Relaxed structures from a DFT study of an O vacancy near the interface of amorphous SiO2 on amorphous InGaZnO4

They can include metastable forms and reference structures, such as a clean host or a free molecule. Learned potentials proposed many of the starting structures, and made any amorphous part.

A reaction's end (Ga20H2In20O149Si35Zn20, charge +2), relaxed in r2SCAN:
246
Lattice="11 0 0 0 11 0 0 0 26.3236" pbc="T T T"
O 6.881 4.55 0.016
Si 9.323 10.102 0.108
O 4.718 10.29 0.139
O 7.628 9.983 0.192
O 6.723 1.905 0.432
O 9.774 0.566 0.473
O 1.561 7.482 0.518
Zn 8.843 2.164 0.586
O 4.641 3.763 0.588
Zn 0.457 5.803 0.556
Ga 6.278 0.167 0.73
O 2.141 2.519 0.734
O 2.051 10.415 0.821
In 5.41 5.816 0.916
O 9.556 6.034 1.005
O 6.65 7.488 1.161
O 10.014 9.055 1.174
In 8.643 7.594 1.895
Ga 0.926 8.771 1.861
Zn 3.02 3.896 1.951
In 1.874 1.026 2.187
O 9.085 3.241 2.176
O 1.087 4.766 2.191
O 6.058 10.835 2.508
Zn 4.603 9.43 2.633
O 4.317 5.449 2.684
O 2.715 8.494 2.823
Ga 10.716 3.65 2.857
O 10.983 7.526 3.091
O 6.034 2.894 3.197
O 0.723 10.287 3.161
O 3.497 10.978 3.321
O 0.508 2.084 3.396
Zn 7.881 2.502 3.438
O 3.179 2.591 3.45
Zn 3.684 7.038 3.723
O 8.178 8.581 3.683
Ga 5.568 4.564 3.783
Zn 0.843 5.956 3.847
Zn 7.414 10.328 3.845
O 7.029 5.684 3.921
In 5.025 1.259 3.993
Ga 2.253 9.863 4.133
O 8.566 0.866 4.243
O 5.138 8.293 4.231
O 10.379 4.583 4.497
In 10.649 0.639 4.659
Zn 6.843 7.466 4.832
In 9.988 8.215 4.788
O 2.428 6.194 4.948
Ga 2.53 2.254 5.146
O 6.189 10.969 5.287
O 1.744 0.606 5.427
In 8.424 4.984 5.351
O 4.788 4.645 5.459
O 7.31 3.211 5.63
O 2.637 9.067 5.711
O 10.496 9.894 5.803
O 4.233 1.938 5.927
O 8.623 6.994 5.885
Zn 5.047 9.401 5.912
O 0.225 7.056 6.136
In 7.915 1.248 6.346
O 10.114 1.898 6.318
O 1.863 3.6 6.296
Zn 10.862 3.691 6.278
Ga 3.157 5.004 6.261
Ga 1.943 7.556 6.492
Ga 5.659 3.55 6.718
O 6.194 7.999 6.888
O 9.448 4.803 7.315
In 1.981 10.532 7.255
O 3.173 6.466 7.419
Ga 9.995 6.67 7.488
O 4.242 10.186 7.543
Ga 4.498 1.01 7.631
O 6.122 1.885 7.612
O 8.082 10.551 7.607
O 6.524 4.944 7.739
Zn 9.976 9.89 7.666
O 3.998 3.974 7.914
Ga 7.496 8.802 7.91
Zn 5.298 6.624 8.012
O 1.608 8.647 8.2
O 2.758 1.298 8.297
Zn 10.391 1.715 8.318
O 9.208 8.146 8.327
O 8.504 2.253 8.448
O 0.31 0.019 8.479
Ga 2.42 3.097 8.47
Ga 7.981 4.067 8.571
O 0.59 3.275 8.834
O 0.367 6.195 8.787
Ga 6.847 1.5 9.352
In 2.263 7.016 9.409
O 4.378 7.619 9.49
O 5.073 0.702 9.672
Ga 10.779 4.722 9.668
O 6.836 8.998 9.652
In 4.763 9.613 9.656
Zn 4.95 4.192 9.802
O 6.702 3.286 9.991
O 8.929 4.955 9.95
Zn 0.911 9.641 9.965
O 3.24 3.103 10.268
O 6.103 5.837 10.57
O 3.315 5.681 10.667
O 2.848 10.11 10.696
In 3.15 1.135 10.831
O 10.286 10.324 10.838
O 7.617 0.74 10.855
In 8.29 9.803 10.85
Ga 7.81 5.862 11.131
O 1.376 8.028 11.174
Ga 4.702 6.74 11.318
O 9.763 2.51 11.429
O 0.534 4.975 11.362
Zn 2.41 4.244 11.559
H 8.549 7.136 11.691
Ga 10.593 0.89 11.794
In 7.741 2.613 11.833
O 1.29 1.611 11.937
O 4.766 8.466 12.064
O 5.759 2.538 12.497
In 0.421 6.788 12.539
Zn 10.737 3.731 12.596
O 7.637 4.682 12.658
In 2.745 9.039 12.693
O 7.622 9.374 12.803
O 3.631 0.979 12.931
O 4.558 5.638 13.134
H 8.424 4.875 13.204
O 9.906 0.038 13.369
Si 5.084 1.423 13.527
O 2.396 4.165 13.498
O 2.255 6.889 13.537
O 10.38 8.358 13.533
Ga 5.769 9.128 13.537
O 5.981 0.065 13.618
O 10.098 5.486 13.626
O 1.343 10.158 13.75
Zn 7.927 0.164 13.791
Zn 8.529 7.966 13.791
In 1.959 1.921 13.98
O 8.237 2.09 14.008
Si 3.129 5.581 13.97
O 10.899 2.649 14.144
In 5.742 4.084 14.058
Si 10.806 9.856 14.08
O 6.671 7.718 14.477
O 4.091 9.204 14.499
O 4.89 2.344 14.822
Si 9.506 2.5 14.971
Si 9.783 5.415 15.242
O 9.125 3.979 15.545
O 6.47 5.19 15.523
O 3.48 5.562 15.542
O 8.684 6.619 15.489
O 10.268 9.901 15.623
Si 7.014 6.655 15.687
O 2.091 1.954 15.954
O 0.109 5.643 16.099
Si 4.066 9.646 16.085
O 9.768 1.459 16.166
O 5.391 10.551 16.265
O 7.887 10.737 16.429
O 2.75 10.467 16.498
Si 9.499 10.932 16.625
Si 2.474 0.954 17.137
O 4.448 3.703 17.087
Si 3.596 5.051 17.087
O 6.642 7.282 17.108
O 4.246 8.391 17.07
Si 6.511 0.144 17.248
O 6.322 1.744 17.398
Si 0.591 5.464 17.643
O 2.088 4.857 17.65
Si 5.242 7.448 17.926
O 3.793 1.374 17.998
Si 4.977 2.474 17.976
O 4.421 6.07 18.036
O 9.946 10.695 18.139
O 1.268 0.886 18.204
O 0.585 6.962 18.255
O 10.562 4.515 18.455
O 6.478 10.481 18.719
Si 10.913 0.671 19.027
O 10.066 2.035 19.232
O 5.726 8.052 19.349
O 5.356 3.035 19.449
O 2.596 8.083 19.587
Si 10.327 3.54 19.739
Si 1.151 7.357 19.71
Si 5.858 9.585 19.916
O 4.325 9.95 20.308
O 0.246 0.005 20.445
O 3.122 3.989 20.419
O 1.33 5.996 20.549
O 0.154 8.373 20.476
O 0.652 3.485 20.65
Si 4.699 3.826 20.686
O 9.103 4.074 20.677
O 5.268 5.338 20.867
Si 3.318 8.81 20.855
Si 1.769 4.544 21.082
Si 0.59 9.699 21.319
O 6.706 9.765 21.266
O 4.041 7.644 21.736
O 2.163 9.565 21.692
O 4.937 3.002 22.052
Si 5.009 6.392 22.071
Si 8.813 3.953 22.268
O 6.467 6.96 22.433
O 7.524 3.029 22.536
O 1.919 4.687 22.679
O 10.815 9.8 22.709
Si 6.738 10.364 22.793
O 6.058 0.828 22.88
O 8.886 8.037 22.861
Si 6.097 2.425 23.011
O 10.154 3.414 22.994
O 8.538 5.404 23
O 8.319 10.604 23.104
Si 7.847 6.869 23.222
O 4.366 5.55 23.329
Si 9.424 9.475 23.414
Si 2.916 5.043 23.887
O 6.065 9.377 23.862
O 5.771 2.88 24.539
Si 10.561 3.431 24.566
O 2.357 6.332 24.72
O 0.727 2.342 24.824
O 2.964 3.687 24.795
O 7.574 6.904 24.836
O 9.697 9.445 25.001
O 2.832 9.082 25.083
O 2.98 0.913 25.161
O 10.896 4.922 25.169
O 9.121 3.168 25.315
Si 2.234 2.365 25.433
In 8.708 5.264 25.641
In 6.2 8.445 25.638
Si 2.755 7.563 25.698
Si 3.13 10.461 25.918
Si 5.945 3.217 26.106
O 4.312 7.278 26.177

A reaction's end (Ga20H2In20O149Si35Zn20, charge +2), relaxed in r2SCAN:
246
Lattice="11 0 0 0 11 0 0 0 26.3236" pbc="T T T"
O 6.906 4.543 0.007
Si 9.343 10.084 0.082
O 4.741 10.291 0.111
O 7.651 9.987 0.203
O 9.833 0.548 0.395
O 6.756 1.9 0.446
Zn 8.883 2.126 0.466
Zn 0.485 5.821 0.501
O 1.591 7.487 0.502
O 4.674 3.743 0.589
Ga 6.287 0.157 0.725
O 2.153 2.506 0.707
O 2.078 10.407 0.798
In 5.442 5.808 0.927
O 9.586 6.036 0.98
O 6.687 7.476 1.136
O 10.043 9.058 1.154
Ga 0.943 8.778 1.843
Zn 3.026 3.893 1.914
In 8.674 7.6 1.87
O 9.118 3.247 2.039
O 1.109 4.769 2.13
In 1.869 1.016 2.162
O 6.039 10.85 2.505
Zn 4.582 9.444 2.648
O 4.301 5.448 2.667
Ga 10.737 3.647 2.76
O 2.707 8.506 2.829
O 10.973 7.53 3.062
O 0.713 10.297 3.127
Zn 7.895 2.445 3.21
O 0.484 2.08 3.348
O 6.068 2.898 3.282
O 3.479 10.985 3.322
O 3.176 2.6 3.421
O 8.175 8.621 3.63
Zn 3.679 7.045 3.72
Ga 5.527 4.569 3.796
O 6.984 5.702 3.825
Zn 0.852 5.961 3.782
Zn 7.391 10.342 3.855
In 5.008 1.258 3.995
Ga 2.22 9.886 4.142
O 8.53 0.916 4.199
O 5.129 8.306 4.242
O 10.384 4.571 4.396
In 10.61 0.669 4.645
In 9.966 8.24 4.749
Zn 6.826 7.487 4.813
O 2.401 6.21 4.917
Ga 2.521 2.26 5.117
In 8.448 5.023 5.161
O 6.174 10.983 5.3
O 1.706 0.622 5.39
O 4.745 4.678 5.467
O 2.632 9.082 5.715
O 7.316 3.347 5.821
O 8.563 7.014 5.783
O 10.571 9.897 5.755
O 4.211 1.945 5.894
Zn 5.002 9.384 5.954
O 0.169 7.077 6.105
Zn 10.842 3.667 6.199
In 7.824 1.311 6.324
O 10.037 1.908 6.324
O 1.816 3.599 6.251
Ga 3.101 5.035 6.266
Ga 1.879 7.581 6.469
Ga 5.609 3.645 6.769
O 6.176 8.014 6.93
O 9.486 4.874 7.141
In 1.904 10.551 7.239
O 2.94 6.432 7.445
Ga 9.991 6.718 7.49
O 8.15 10.594 7.455
Ga 4.424 1.066 7.621
Zn 9.996 9.888 7.606
O 4.218 10.236 7.556
O 6.024 1.977 7.681
O 6.497 5.002 7.81
Ga 7.476 8.924 7.836
O 3.881 3.948 7.879
O 2.661 1.306 8.187
Ga 8.105 4.143 8.204
O 1.522 8.684 8.184
O 9.159 8.188 8.258
Zn 10.252 1.703 8.354
Ga 2.256 3.065 8.395
Zn 5.665 6.734 8.401
O 0.232 0.046 8.512
O 8.378 2.336 8.486
O 0.445 3.297 8.766
O 0.271 6.229 8.851
In 2.236 7.028 9.378
Ga 6.676 1.762 9.47
O 4.302 7.696 9.502
O 6.766 9.19 9.542
O 4.931 0.829 9.732
Zn 4.617 4.174 9.726
Ga 10.707 4.726 9.693
In 4.682 9.705 9.655
O 8.856 4.86 9.799
Zn 0.865 9.631 9.962
O 2.965 3.063 10.23
O 6.392 3.513 10.158
O 6.287 6.317 10.491
O 3.416 5.615 10.576
O 2.765 10.135 10.72
O 7.518 0.842 10.804
In 8.221 9.917 10.778
Ga 7.379 4.973 10.913
O 10.261 10.232 10.941
In 3.089 1.148 10.957
O 1.359 7.975 11.138
Ga 4.72 6.779 11.311
O 0.438 4.911 11.409
O 9.777 2.277 11.532
Zn 2.355 4.32 11.54
H 9.171 6.998 11.823
Ga 10.642 0.695 12.007
O 1.265 1.592 12.133
O 4.711 8.491 12.075
In 7.843 2.352 12.202
In 0.188 6.816 12.437
O 5.789 2.417 12.547
Zn 10.89 3.467 12.568
O 7.682 4.475 12.654
In 2.695 8.934 12.712
O 7.566 9.442 12.703
O 3.628 0.92 13.026
O 4.528 5.642 13.068
Zn 8.478 7.787 13.138
H 9.035 5.064 13.279
O 2.142 6.789 13.442
O 2.412 4.113 13.466
Ga 5.781 9.092 13.526
Si 5.083 1.379 13.618
O 9.888 10.881 13.557
O 9.924 5.305 13.73
O 5.992 0.034 13.775
O 10.334 8.211 13.769
O 1.313 10.007 13.784
Si 3.098 5.561 13.927
In 5.806 4.103 13.978
In 2.055 1.987 14.131
Zn 7.937 10.961 14.138
Si 10.809 9.691 14.25
O 8.273 1.927 14.254
O 10.914 2.626 14.266
O 6.831 7.641 14.275
O 4.13 9.105 14.54
O 4.827 2.405 14.825
Si 9.565 2.427 15.146
Si 9.696 5.319 15.409
O 6.394 5.242 15.485
O 3.463 5.535 15.495
Si 7.04 6.68 15.604
O 8.67 6.515 15.71
O 9.117 3.863 15.765
O 10.399 9.82 15.823
O 2.052 2.051 16.108
O 0.128 5.57 16.075
Si 4.067 9.634 16.094
O 9.893 1.38 16.319
O 5.438 10.464 16.317
O 2.789 10.561 16.39
O 7.949 10.711 16.419
Si 9.573 10.857 16.746
O 6.521 7.464 16.904
Si 3.633 5.04 17.046
O 4.466 3.681 17.096
Si 2.482 0.959 17.192
O 4.102 8.438 17.164
Si 6.554 0.109 17.261
O 6.333 1.707 17.376
O 2.136 4.872 17.644
Si 0.632 5.452 17.622
Si 5.214 7.49 17.863
O 3.813 1.353 18.045
Si 5.001 2.453 17.977
O 4.48 6.065 17.965
O 0.607 6.951 18.236
O 1.294 0.743 18.26
O 9.91 10.641 18.291
O 10.612 4.501 18.446
O 6.567 10.478 18.741
Si 10.932 0.631 19.104
O 10.122 2.021 19.246
O 5.779 8.035 19.286
O 5.402 3.009 19.446
O 2.629 8.066 19.573
Si 10.373 3.534 19.729
Si 1.179 7.351 19.689
Si 5.913 9.55 19.898
O 4.379 9.92 20.282
O 3.164 3.985 20.413
O 0.265 0.02 20.547
O 1.359 5.992 20.536
O 0.199 8.38 20.461
O 0.695 3.48 20.643
O 9.134 4.07 20.646
Si 4.74 3.804 20.678
Si 3.363 8.79 20.832
O 5.318 5.311 20.86
Si 1.808 4.544 21.069
Si 0.643 9.677 21.348
O 6.746 9.717 21.259
O 4.078 7.618 21.708
O 2.223 9.549 21.686
O 4.969 2.979 22.049
Si 5.046 6.37 22.053
Si 8.842 3.942 22.234
O 6.495 6.953 22.415
O 7.561 3.01 22.509
O 1.954 4.687 22.668
O 8.919 8.007 22.822
O 10.891 9.72 22.756
Si 6.797 10.343 22.772
O 6.115 0.806 22.861
O 10.197 3.415 22.943
Si 6.139 2.403 22.996
O 8.557 5.384 22.975
O 8.385 10.581 23.058
Si 7.876 6.85 23.198
O 4.404 5.539 23.318
Si 9.462 9.432 23.396
Si 2.953 5.036 23.876
O 6.131 9.369 23.857
O 5.821 2.851 24.532
Si 10.593 3.441 24.514
O 2.394 6.32 24.717
O 0.752 2.349 24.788
O 3.001 3.678 24.782
O 7.605 6.89 24.812
O 9.674 9.379 24.99
O 2.998 0.904 25.132
O 10.917 4.927 25.131
O 2.867 9.072 25.062
O 9.14 3.175 25.238
Si 2.256 2.357 25.406
In 8.73 5.257 25.625
In 6.234 8.43 25.625
Si 2.791 7.558 25.687
Si 3.154 10.456 25.894
Si 5.975 3.207 26.097
O 4.345 7.27 26.175

A reaction's end (Ga20H2In20O149Si35Zn20, charge +2), relaxed in r2SCAN:
246
Lattice="11 0 0 0 11 0 0 0 26.3236" pbc="T T T"
O 6.844 4.571 0.009
Si 9.257 10.154 0.126
O 7.565 10.027 0.214
O 4.573 10.334 0.348
O 6.655 1.935 0.424
O 9.708 0.609 0.53
O 1.515 7.517 0.516
O 4.585 3.812 0.553
Zn 0.433 5.834 0.576
Zn 8.769 2.213 0.656
O 2.021 2.615 0.7
Ga 6.23 0.205 0.774
O 1.849 10.467 0.765
In 5.395 5.839 0.923
O 9.543 6.04 1.077
O 6.724 7.449 1.167
O 9.941 9.077 1.164
Ga 0.787 8.882 1.829
Zn 2.927 3.998 1.897
In 8.674 7.601 2.048
In 1.668 1.125 2.123
O 9.011 3.242 2.264
O 0.995 4.866 2.268
Zn 4.418 9.567 2.426
O 6.032 10.964 2.564
O 4.25 5.52 2.66
O 2.406 8.585 2.826
Ga 10.588 3.793 2.958
O 3.334 0.057 3.138
O 0.55 10.461 3.115
O 5.979 3.061 3.162
O 10.71 7.629 3.177
O 3.085 2.662 3.307
O 0.469 2.255 3.521
Zn 7.796 2.65 3.607
Zn 3.435 7.103 3.559
In 4.861 1.399 3.75
Ga 5.505 4.693 3.811
O 8.041 8.682 3.813
Zn 0.643 6.085 3.922
O 4.913 8.36 3.91
O 7.017 5.787 4
Ga 2.1 10.02 4.111
Zn 7.191 10.436 4.09
O 8.418 0.936 4.377
O 10.165 4.751 4.572
Zn 6.543 7.57 4.596
In 10.556 0.723 4.663
O 2.3 6.297 4.922
In 9.844 8.359 4.943
Ga 2.388 2.377 4.995
O 5.622 0.015 5.299
O 1.791 0.659 5.328
O 4.761 4.877 5.486
O 7.239 3.304 5.634
O 2.595 9.109 5.639
O 4.242 2.247 5.684
In 8.21 5.222 5.654
Zn 4.694 9.24 5.747
O 10.795 9.948 5.798
O 1.781 3.703 6.152
Ga 3.062 5.078 6.196
O 0.133 7.141 6.214
O 10.148 1.984 6.33
Zn 10.783 3.833 6.296
O 8.53 7.292 6.29
In 7.993 1.447 6.482
Ga 1.872 7.634 6.49
O 5.991 7.929 6.565
Ga 5.527 3.579 6.679
Ga 4.597 0.833 6.902
O 8.178 10.354 6.862
In 1.915 10.581 7.225
O 9.427 4.955 7.407
O 3.093 6.506 7.392
Ga 7.514 8.682 7.437
O 4.181 10.122 7.481
O 6.031 1.801 7.597
O 6.542 5.002 7.644
Zn 9.985 10.014 7.577
Ga 10.03 6.823 7.693
O 2.929 1.292 7.886
O 3.94 4.003 7.863
Zn 5.237 6.651 7.882
O 1.622 8.673 8.215
Zn 10.371 1.798 8.375
O 8.48 2.346 8.398
Ga 2.446 2.947 8.39
O 0.277 0.097 8.499
O 9.26 8.378 8.523
Ga 7.893 4.104 8.649
O 0.625 3.304 8.714
O 0.382 6.23 8.9
O 6.774 9.219 9.07
Ga 6.475 1.517 9.43
In 2.345 6.981 9.426
O 4.435 7.546 9.486
In 4.721 9.592 9.482
Zn 4.737 4.065 9.747
Ga 10.819 4.678 9.667
O 6.524 3.356 9.923
O 4.983 0.582 9.991
O 8.976 4.794 10.031
Zn 0.932 9.578 9.962
O 3.108 2.898 10.212
In 8.404 9.752 10.255
O 7.718 0.702 10.513
O 3.546 5.481 10.592
O 2.801 10.001 10.703
O 6.567 6.449 10.848
O 10.345 10.182 10.899
In 3.209 0.997 11.041
O 1.408 7.867 11.176
O 0.593 4.813 11.359
Ga 8.006 5.569 11.438
Ga 4.842 6.609 11.376
H 7.045 8.03 11.433
O 9.854 2.28 11.479
Zn 2.436 4.134 11.526
In 7.833 2.363 11.828
Ga 10.644 0.676 11.941
O 7.467 8.792 11.918
H 9.069 6.693 11.959
O 1.354 1.392 12.084
O 4.678 8.33 12.144
O 5.825 2.193 12.333
Zn 10.631 3.641 12.622
In 0.476 6.638 12.567
O 7.717 4.288 12.677
In 2.696 8.911 12.683
O 3.74 0.796 13.139
O 4.705 5.476 13.089
Zn 8.565 7.829 13.247
O 2.378 6.714 13.448
Si 5.27 1.228 13.523
O 2.561 4.001 13.463
O 9.754 10.773 13.457
O 10.39 8.182 13.621
Ga 5.672 8.989 13.568
O 6.2 10.814 13.586
O 10.329 5.31 13.687
O 1.291 10 13.772
Si 3.275 5.432 13.925
In 2.022 1.883 14.048
In 6.088 3.965 13.996
O 8.304 2.014 14.129
O 10.947 2.511 14.161
Si 10.773 9.672 14.17
Zn 7.961 0.143 14.313
O 6.947 7.88 14.377
O 4.094 9.112 14.593
O 5.338 2.2 14.797
Si 9.592 2.446 15.05
Si 9.877 5.343 15.251
O 6.427 5.356 15.398
O 3.537 5.495 15.506
O 8.79 6.54 15.457
O 9.235 3.912 15.642
Si 7.166 6.728 15.593
O 10.342 9.797 15.745
O 2.223 1.965 16.015
O 0.196 5.604 16.124
O 9.882 1.383 16.235
Si 4.107 9.618 16.153
O 5.443 10.54 16.279
O 7.952 10.739 16.426
O 2.798 10.455 16.549
Si 9.594 10.867 16.705
O 4.498 3.635 17.049
O 6.736 7.41 16.986
Si 3.705 5.029 17.051
Si 2.533 0.939 17.195
O 4.303 8.408 17.184
Si 6.553 0.116 17.287
O 6.378 1.706 17.48
O 2.212 4.933 17.686
Si 0.681 5.463 17.656
Si 5.381 7.431 17.893
Si 5.019 2.458 18.006
O 4.622 6.016 17.954
O 3.845 1.345 18.075
O 1.295 0.858 18.224
O 9.967 10.656 18.238
O 0.58 6.961 18.27
O 10.686 4.478 18.474
O 6.565 10.411 18.731
Si 10.955 0.664 19.079
O 10.108 2.026 19.255
O 5.866 7.977 19.347
O 5.372 3.078 19.459
O 2.595 8.033 19.603
Si 1.127 7.358 19.728
Si 10.39 3.53 19.756
Si 5.917 9.512 19.919
O 4.367 9.87 20.239
O 3.145 4.095 20.426
O 0.304 0.038 20.509
O 0.164 8.411 20.49
O 1.248 6.001 20.582
O 0.694 3.46 20.704
Si 4.712 3.862 20.697
O 9.14 4.068 20.655
Si 3.34 8.777 20.839
O 5.346 5.341 20.916
Si 1.77 4.575 21.105
O 6.696 9.736 21.305
Si 0.632 9.711 21.355
O 4.057 7.626 21.738
O 2.212 9.559 21.693
O 4.898 2.998 22.047
Si 5.043 6.399 22.102
Si 8.802 3.976 22.237
O 7.492 3.078 22.502
O 6.468 7.024 22.49
O 1.928 4.743 22.697
O 10.863 9.805 22.755
Si 6.753 10.387 22.809
O 6.068 0.849 22.866
O 8.548 5.444 22.918
O 8.907 8.077 22.871
Si 6.081 2.448 22.995
O 10.108 3.426 23.013
O 8.344 10.642 23.06
Si 7.884 6.891 23.213
O 4.392 5.561 23.359
Si 9.44 9.519 23.416
Si 2.931 5.07 23.903
O 6.096 9.453 23.943
O 5.752 2.906 24.52
Si 10.52 3.449 24.58
O 0.694 2.354 24.78
O 2.951 3.695 24.777
O 2.391 6.349 24.759
O 7.632 6.904 24.834
O 9.646 9.524 25.013
O 2.819 9.115 25.113
O 2.957 0.949 25.201
O 10.87 4.939 25.189
Si 2.187 2.401 25.413
O 9.099 3.186 25.363
In 8.697 5.281 25.718
Si 2.743 7.596 25.734
In 6.286 8.416 25.657
Si 3.031 10.497 25.964
Si 5.894 3.249 26.089
O 4.308 7.349 26.241

A reaction's end (Ga20H2In20O149Si35Zn20, charge +2), relaxed in r2SCAN:
246
Lattice="11 0 0 0 11 0 0 0 26.3236" pbc="T T T"
O 6.886 4.556 0.024
Si 9.323 10.11 0.113
O 4.711 10.292 0.148
O 7.629 9.99 0.192
O 6.72 1.91 0.427
O 9.774 0.571 0.494
O 1.56 7.482 0.523
Zn 8.839 2.169 0.597
O 4.641 3.772 0.586
Zn 0.461 5.8 0.559
Ga 6.276 0.172 0.727
O 2.137 2.526 0.73
O 2.043 10.421 0.821
In 5.414 5.822 0.92
O 9.561 6.031 1.015
O 6.664 7.488 1.161
O 10.013 9.054 1.172
Zn 3.019 3.9 1.948
In 8.654 7.591 1.912
Ga 0.917 8.772 1.864
In 1.863 1.033 2.183
O 9.079 3.236 2.193
O 1.08 4.768 2.2
O 6.052 10.84 2.504
Zn 4.588 9.439 2.618
O 4.316 5.453 2.683
O 2.694 8.498 2.825
Ga 10.707 3.656 2.871
O 10.963 7.533 3.103
O 6.027 2.9 3.191
O 0.709 10.293 3.164
O 3.486 10.979 3.316
O 0.511 2.094 3.412
O 3.174 2.588 3.436
Zn 7.875 2.514 3.467
Zn 3.671 7.041 3.713
O 8.178 8.582 3.699
Ga 5.564 4.567 3.785
Zn 7.398 10.325 3.845
O 7.024 5.69 3.939
Zn 0.828 5.959 3.852
In 5.017 1.262 3.982
Ga 2.243 9.87 4.136
O 8.563 0.856 4.25
O 5.123 8.298 4.212
O 10.364 4.589 4.511
In 10.644 0.635 4.657
Zn 6.825 7.471 4.832
In 9.985 8.224 4.812
O 2.419 6.2 4.945
Ga 2.515 2.253 5.129
O 6.171 10.964 5.28
O 1.737 0.601 5.425
In 8.41 4.997 5.383
O 4.776 4.64 5.457
O 7.311 3.205 5.612
O 2.619 9.069 5.715
O 10.534 9.896 5.836
O 4.219 1.938 5.909
O 8.619 7.01 5.915
Zn 5.022 9.395 5.9
O 0.218 7.06 6.156
In 7.914 1.246 6.341
O 10.129 1.881 6.328
O 1.857 3.601 6.276
Zn 10.858 3.684 6.284
Ga 3.146 4.999 6.256
Ga 1.942 7.551 6.484
Ga 5.647 3.541 6.711
O 6.171 7.979 6.867
O 9.456 4.807 7.335
In 1.923 10.532 7.258
O 3.149 6.454 7.419
Ga 9.991 6.678 7.511
O 4.223 10.167 7.535
Ga 4.471 0.991 7.601
O 6.1 1.863 7.582
O 8.064 10.532 7.582
O 6.54 4.942 7.697
Zn 9.953 9.892 7.681
O 3.996 3.965 7.92
Ga 7.482 8.779 7.875
Zn 5.323 6.594 8.033
O 1.607 8.657 8.221
O 2.731 1.281 8.258
Zn 10.377 1.72 8.334
O 9.194 8.153 8.35
O 8.488 2.252 8.405
Ga 2.422 3.073 8.474
O 0.257 0.001 8.583
Ga 7.972 4.068 8.578
O 0.589 3.275 8.802
O 0.354 6.21 8.818
Ga 6.827 1.489 9.306
In 2.271 6.999 9.4
O 4.374 7.581 9.49
Ga 10.763 4.708 9.646
O 6.796 8.967 9.608
In 4.731 9.587 9.629
O 5.055 0.684 9.657
Zn 4.945 4.154 9.832
O 6.699 3.266 9.948
O 8.921 4.947 9.965
Zn 0.937 9.633 9.983
O 3.242 3.077 10.266
O 6.083 5.796 10.557
O 3.251 5.691 10.732
O 2.863 10.108 10.732
O 7.645 0.701 10.755
In 8.231 9.767 10.808
In 3.232 1.127 10.917
O 10.297 10.114 11.068
O 1.399 8.022 11.193
Ga 7.745 5.619 11.269
Ga 4.7 6.702 11.343
O 9.744 2.418 11.379
O 0.505 4.874 11.353
Zn 2.369 4.182 11.555
Ga 10.621 0.865 11.822
In 7.708 2.519 11.825
H 8.428 7.008 11.818
O 1.323 1.539 11.934
O 4.792 8.456 12.051
H 10.343 9.033 12.303
O 5.693 2.426 12.367
In 0.597 6.663 12.506
Zn 10.393 3.82 12.57
O 7.717 4.461 12.682
In 2.791 9.036 12.717
O 7.677 9.375 12.806
O 3.607 0.99 13.045
O 4.653 5.609 13.12
O 10.365 8.538 13.214
O 9.974 0.12 13.46
Si 5.107 1.427 13.537
O 2.449 4.182 13.496
O 2.37 6.89 13.533
Zn 8.437 7.696 13.489
Ga 5.778 9.127 13.529
O 5.984 0.042 13.602
O 10.22 5.586 13.62
O 1.385 10.084 13.842
Zn 7.929 0.107 13.879
In 1.93 2.046 13.968
O 8.217 2.028 14.041
In 6.005 4.083 13.973
Si 3.241 5.564 13.966
O 10.864 2.71 14.075
Si 10.843 9.931 14.146
O 6.626 7.681 14.397
O 4.107 9.2 14.508
O 5.092 2.402 14.802
Si 9.504 2.496 14.949
Si 9.782 5.431 15.193
O 8.676 6.652 15.347
O 9.131 3.989 15.502
O 3.52 5.591 15.543
O 6.448 5.217 15.56
Si 7.008 6.68 15.642
O 10.239 9.819 15.64
O 2.12 1.978 15.94
O 9.837 1.433 16.122
O 0.064 5.675 16.116
Si 4.076 9.661 16.088
O 5.397 10.578 16.257
O 7.895 10.77 16.408
O 2.756 10.479 16.494
Si 9.508 10.928 16.622
Si 2.486 0.971 17.124
O 4.427 3.701 17.099
Si 3.625 5.078 17.081
O 6.676 7.36 17.053
O 4.263 8.42 17.089
Si 6.515 0.164 17.245
O 6.332 1.759 17.416
O 2.104 4.927 17.634
Si 0.589 5.489 17.642
Si 5.288 7.471 17.906
O 3.802 1.373 17.997
Si 4.979 2.485 17.981
O 4.484 6.082 18.019
O 9.955 10.7 18.134
O 1.269 0.905 18.179
O 0.556 6.98 18.271
O 10.59 4.511 18.458
O 6.499 10.483 18.708
Si 10.927 0.681 19.019
O 10.072 2.038 19.23
O 5.775 8.053 19.338
O 5.357 3.04 19.456
O 2.59 8.075 19.59
Si 10.343 3.542 19.741
Si 1.139 7.362 19.722
Si 5.876 9.587 19.906
O 4.336 9.938 20.28
O 0.271 0.012 20.432
O 3.129 4.019 20.417
O 0.154 8.383 20.494
O 1.308 5.998 20.557
O 0.664 3.478 20.658
Si 4.704 3.838 20.689
O 9.117 4.078 20.674
Si 3.326 8.809 20.845
O 5.289 5.343 20.876
Si 1.771 4.552 21.085
Si 0.604 9.714 21.322
O 6.707 9.783 21.266
O 4.053 7.649 21.728
O 2.179 9.573 21.688
O 4.93 3.009 22.056
Si 5.022 6.4 22.073
Si 8.817 3.962 22.264
O 6.476 6.976 22.439
O 7.522 3.046 22.529
O 1.926 4.695 22.682
O 10.825 9.829 22.71
Si 6.743 10.377 22.794
O 6.062 0.84 22.887
O 8.899 8.053 22.865
Si 6.097 2.438 23.01
O 10.15 3.417 22.998
O 8.548 5.417 22.989
O 8.325 10.617 23.101
Si 7.861 6.881 23.221
O 4.374 5.561 23.332
Si 9.434 9.494 23.414
Si 2.924 5.048 23.889
O 6.074 9.39 23.867
O 5.776 2.898 24.537
Si 10.56 3.434 24.569
O 2.365 6.332 24.729
O 0.728 2.346 24.821
O 2.969 3.688 24.792
O 7.588 6.911 24.835
O 9.706 9.468 25.001
O 2.829 9.084 25.088
O 2.98 0.916 25.162
O 10.897 4.926 25.171
O 9.124 3.171 25.324
Si 2.235 2.369 25.43
In 8.712 5.269 25.648
In 6.213 8.447 25.639
Si 2.758 7.566 25.705
Si 3.126 10.465 25.921
Si 5.947 3.226 26.107
O 4.316 7.288 26.187
